Relaxed structures from a DFT study of NiAl (Pm-3m); under a constant hydrostatic pressure of 4 GPa, in tension along [111]

They can include metastable forms, forms that only their symmetry keeps from distorting, and reference structures, such as a clean host or a free molecule. Many lattices were held, and may come from another functional.

The crystal (NiAl), relaxed in r2SCAN with its tensile strain held at 1% and its other strains free, under a hydrostatic pressure of 4 GPa:
{"group": "R-3m", "cell": {"a": 4.008, "c": 4.968}, "sites": [["Al", "3b", 0, 0, 0.5], ["Ni", "3a", 0, 0, 0]]}

The crystal (NiAl), relaxed in r2SCAN with its tensile strain held at 2.5% and its other strains free, under a hydrostatic pressure of 4 GPa:
{"group": "R-3m", "cell": {"a": 3.996, "c": 5.042}, "sites": [["Al", "3b", 0, 0, 0.5], ["Ni", "3a", 0, 0, 0]]}

The crystal (NiAl), relaxed in r2SCAN with its tensile strain held at 5% and its other strains free, under a hydrostatic pressure of 4 GPa:
{"group": "R-3m", "cell": {"a": 3.975, "c": 5.165}, "sites": [["Al", "3b", 0, 0, 0.5], ["Ni", "3a", 0, 0, 0]]}

The crystal (NiAl), relaxed in r2SCAN with its tensile strain held at 7.5% and its other strains free, under a hydrostatic pressure of 4 GPa:
{"group": "R-3m", "cell": {"a": 3.957, "c": 5.288}, "sites": [["Al", "3b", 0, 0, 0.5], ["Ni", "3a", 0, 0, 0]]}

The crystal (NiAl), relaxed in r2SCAN with its tensile strain held at 10% and its other strains free, under a hydrostatic pressure of 4 GPa:
{"group": "R-3m", "cell": {"a": 3.936, "c": 5.411}, "sites": [["Al", "3b", 0, 0, 0.5], ["Ni", "3a", 0, 0, 0]]}

The crystal (NiAl), relaxed in r2SCAN with its tensile strain held at 12.5% and its other strains free, under a hydrostatic pressure of 4 GPa:
{"group": "R-3m", "cell": {"a": 3.917, "c": 5.534}, "sites": [["Al", "3b", 0, 0, 0.5], ["Ni", "3a", 0, 0, 0]]}

The crystal (NiAl), relaxed in r2SCAN with its tensile strain held at 15% and its other strains free, under a hydrostatic pressure of 4 GPa:
{"group": "R-3m", "cell": {"a": 3.896, "c": 5.657}, "sites": [["Al", "3b", 0, 0, 0.5], ["Ni", "3a", 0, 0, 0]]}

The crystal (NiAl), relaxed in r2SCAN with its tensile strain held at 17.5% and its other strains free, under a hydrostatic pressure of 4 GPa:
{"group": "R-3m", "cell": {"a": 3.875, "c": 5.78}, "sites": [["Al", "3b", 0, 0, 0.5], ["Ni", "3a", 0, 0, 0]]}

The crystal (NiAl), relaxed in r2SCAN with its tensile strain held at 20% and its other strains free, under a hydrostatic pressure of 4 GPa:
{"group": "R-3m", "cell": {"a": 3.856, "c": 5.903}, "sites": [["Al", "3b", 0, 0, 0.5], ["Ni", "3a", 0, 0, 0]]}

The crystal (NiAl), relaxed in r2SCAN with its tensile strain held at 22.5% and its other strains free, under a hydrostatic pressure of 4 GPa:
{"group": "R-3m", "cell": {"a": 3.835, "c": 6.026}, "sites": [["Al", "3b", 0, 0, 0.5], ["Ni", "3a", 0, 0, 0]]}

The crystal (NiAl), relaxed in r2SCAN with its tensile strain held at 27.5% and its other strains free, under a hydrostatic pressure of 4 GPa:
{"group": "R-3m", "cell": {"a": 3.799, "c": 6.272}, "sites": [["Al", "3b", 0, 0, 0.5], ["Ni", "3a", 0, 0, 0]]}

The crystal (NiAl), relaxed in r2SCAN with its tensile strain held at 30% and its other strains free, under a hydrostatic pressure of 4 GPa:
{"group": "R-3m", "cell": {"a": 3.779, "c": 6.395}, "sites": [["Al", "3b", 0, 0, 0.5], ["Ni", "3a", 0, 0, 0]]}

The crystal (NiAl), relaxed in r2SCAN with its tensile strain held at 32.5% and its other strains free, under a hydrostatic pressure of 4 GPa:
{"group": "R-3m", "cell": {"a": 3.759, "c": 6.518}, "sites": [["Al", "3b", 0, 0, 0.5], ["Ni", "3a", 0, 0, 0]]}

The crystal (NiAl), relaxed in r2SCAN with its tensile strain held at 25% and its other strains free, under a hydrostatic pressure of 4 GPa:
{"group": "R-3m", "cell": {"a": 3.817, "c": 6.149}, "sites": [["Al", "3b", 0, 0, 0.5], ["Ni", "3a", 0, 0, 0]]}

The crystal (NiAl), relaxed in PBEsol with its tensile strain held at 1% and its other strains free, under a hydrostatic pressure of 4 GPa:
{"group": "R-3m", "cell": {"a": 4.012, "c": 4.974}, "sites": [["Al", "3b", 0, 0, 0.5], ["Ni", "3a", 0, 0, 0]]}

The crystal (NiAl), relaxed in PBEsol with its tensile strain held at 2.5% and its other strains free, under a hydrostatic pressure of 4 GPa:
{"group": "R-3m", "cell": {"a": 3.999, "c": 5.048}, "sites": [["Al", "3b", 0, 0, 0.5], ["Ni", "3a", 0, 0, 0]]}

The crystal (NiAl), relaxed in PBEsol with its tensile strain held at 5% and its other strains free, under a hydrostatic pressure of 4 GPa:
{"group": "R-3m", "cell": {"a": 3.979, "c": 5.171}, "sites": [["Al", "3b", 0, 0, 0.5], ["Ni", "3a", 0, 0, 0]]}

The crystal (NiAl), relaxed in PBEsol with its tensile strain held at 7.5% and its other strains free, under a hydrostatic pressure of 4 GPa:
{"group": "R-3m", "cell": {"a": 3.959, "c": 5.294}, "sites": [["Al", "3b", 0, 0, 0.5], ["Ni", "3a", 0, 0, 0]]}

The crystal (NiAl), relaxed in PBEsol with its tensile strain held at 10% and its other strains free, under a hydrostatic pressure of 4 GPa:
{"group": "R-3m", "cell": {"a": 3.938, "c": 5.417}, "sites": [["Al", "3b", 0, 0, 0.5], ["Ni", "3a", 0, 0, 0]]}

The crystal (NiAl), relaxed in PBEsol with its tensile strain held at 12.5% and its other strains free, under a hydrostatic pressure of 4 GPa:
{"group": "R-3m", "cell": {"a": 3.917, "c": 5.54}, "sites": [["Al", "3b", 0, 0, 0.5], ["Ni", "3a", 0, 0, 0]]}

The crystal (NiAl), relaxed in PBEsol with its tensile strain held at 15% and its other strains free, under a hydrostatic pressure of 4 GPa:
{"group": "R-3m", "cell": {"a": 3.895, "c": 5.663}, "sites": [["Al", "3b", 0, 0, 0.5], ["Ni", "3a", 0, 0, 0]]}

The crystal (NiAl), relaxed in PBEsol with its tensile strain held at 17.5% and its other strains free, under a hydrostatic pressure of 4 GPa:
{"group": "R-3m", "cell": {"a": 3.874, "c": 5.786}, "sites": [["Al", "3b", 0, 0, 0.5], ["Ni", "3a", 0, 0, 0]]}

The crystal (NiAl), relaxed in PBEsol with its tensile strain held at 20% and its other strains free, under a hydrostatic pressure of 4 GPa:
{"group": "R-3m", "cell": {"a": 3.854, "c": 5.91}, "sites": [["Al", "3b", 0, 0, 0.5], ["Ni", "3a", 0, 0, 0]]}

The crystal (NiAl), relaxed in PBEsol with its tensile strain held at 22.5% and its other strains free, under a hydrostatic pressure of 4 GPa:
{"group": "R-3m", "cell": {"a": 3.834, "c": 6.033}, "sites": [["Al", "3b", 0, 0, 0.5], ["Ni", "3a", 0, 0, 0]]}

The crystal (NiAl), relaxed in PBEsol with its tensile strain held at 27.5% and its other strains free, under a hydrostatic pressure of 4 GPa:
{"group": "R-3m", "cell": {"a": 3.795, "c": 6.279}, "sites": [["Al", "3b", 0, 0, 0.5], ["Ni", "3a", 0, 0, 0]]}

The crystal (NiAl), relaxed in PBEsol with its tensile strain held at 30% and its other strains free, under a hydrostatic pressure of 4 GPa:
{"group": "R-3m", "cell": {"a": 3.775, "c": 6.402}, "sites": [["Al", "3b", 0, 0, 0.5], ["Ni", "3a", 0, 0, 0]]}

The crystal (NiAl), relaxed in PBEsol with its tensile strain held at 25% and its other strains free, under a hydrostatic pressure of 4 GPa:
{"group": "R-3m", "cell": {"a": 3.815, "c": 6.156}, "sites": [["Al", "3b", 0, 0, 0.5], ["Ni", "3a", 0, 0, 0]]}

The crystal (NiAl), relaxed in RPBE with its tensile strain held at 1% and its other strains free, under a hydrostatic pressure of 4 GPa:
{"group": "R-3m", "cell": {"a": 4.08, "c": 5.058}, "sites": [["Al", "3b", 0, 0, 0.5], ["Ni", "3a", 0, 0, 0]]}

The crystal (NiAl), relaxed in RPBE with its tensile strain held at 2.5% and its other strains free, under a hydrostatic pressure of 4 GPa:
{"group": "R-3m", "cell": {"a": 4.067, "c": 5.133}, "sites": [["Al", "3b", 0, 0, 0.5], ["Ni", "3a", 0, 0, 0]]}

The crystal (NiAl), relaxed in RPBE with its tensile strain held at 5% and its other strains free, under a hydrostatic pressure of 4 GPa:
{"group": "R-3m", "cell": {"a": 4.047, "c": 5.259}, "sites": [["Al", "3b", 0, 0, 0.5], ["Ni", "3a", 0, 0, 0]]}

The crystal (NiAl), relaxed in RPBE with its tensile strain held at 7.5% and its other strains free, under a hydrostatic pressure of 4 GPa:
{"group": "R-3m", "cell": {"a": 4.027, "c": 5.384}, "sites": [["Al", "3b", 0, 0, 0.5], ["Ni", "3a", 0, 0, 0]]}

The crystal (NiAl), relaxed in RPBE with its tensile strain held at 10% and its other strains free, under a hydrostatic pressure of 4 GPa:
{"group": "R-3m", "cell": {"a": 4.005, "c": 5.509}, "sites": [["Al", "3b", 0, 0, 0.5], ["Ni", "3a", 0, 0, 0]]}

The crystal (NiAl), relaxed in RPBE with its tensile strain held at 12.5% and its other strains free, under a hydrostatic pressure of 4 GPa:
{"group": "R-3m", "cell": {"a": 3.985, "c": 5.634}, "sites": [["Al", "3b", 0, 0, 0.5], ["Ni", "3a", 0, 0, 0]]}

The crystal (NiAl), relaxed in RPBE with its tensile strain held at 15% and its other strains free, under a hydrostatic pressure of 4 GPa:
{"group": "R-3m", "cell": {"a": 3.963, "c": 5.759}, "sites": [["Al", "3b", 0, 0, 0.5], ["Ni", "3a", 0, 0, 0]]}

The crystal (NiAl), relaxed in RPBE with its tensile strain held at 17.5% and its other strains free, under a hydrostatic pressure of 4 GPa:
{"group": "R-3m", "cell": {"a": 3.941, "c": 5.885}, "sites": [["Al", "3b", 0, 0, 0.5], ["Ni", "3a", 0, 0, 0]]}

The crystal (NiAl), relaxed in RPBE with its tensile strain held at 20% and its other strains free, under a hydrostatic pressure of 4 GPa:
{"group": "R-3m", "cell": {"a": 3.922, "c": 6.01}, "sites": [["Al", "3b", 0, 0, 0.5], ["Ni", "3a", 0, 0, 0]]}

The crystal (NiAl), relaxed in RPBE with its tensile strain held at 22.5% and its other strains free, under a hydrostatic pressure of 4 GPa:
{"group": "R-3m", "cell": {"a": 3.901, "c": 6.135}, "sites": [["Al", "3b", 0, 0, 0.5], ["Ni", "3a", 0, 0, 0]]}

The crystal (NiAl), relaxed in RPBE with its tensile strain held at 27.5% and its other strains free, under a hydrostatic pressure of 4 GPa:
{"group": "R-3m", "cell": {"a": 3.863, "c": 6.385}, "sites": [["Al", "3b", 0, 0, 0.5], ["Ni", "3a", 0, 0, 0]]}

The crystal (NiAl), relaxed in RPBE with its tensile strain held at 30% and its other strains free, under a hydrostatic pressure of 4 GPa:
{"group": "R-3m", "cell": {"a": 3.843, "c": 6.511}, "sites": [["Al", "3b", 0, 0, 0.5], ["Ni", "3a", 0, 0, 0]]}

The crystal (NiAl), relaxed in RPBE with its tensile strain held at 25% and its other strains free, under a hydrostatic pressure of 4 GPa:
{"group": "R-3m", "cell": {"a": 3.882, "c": 6.26}, "sites": [["Al", "3b", 0, 0, 0.5], ["Ni", "3a", 0, 0, 0]]}
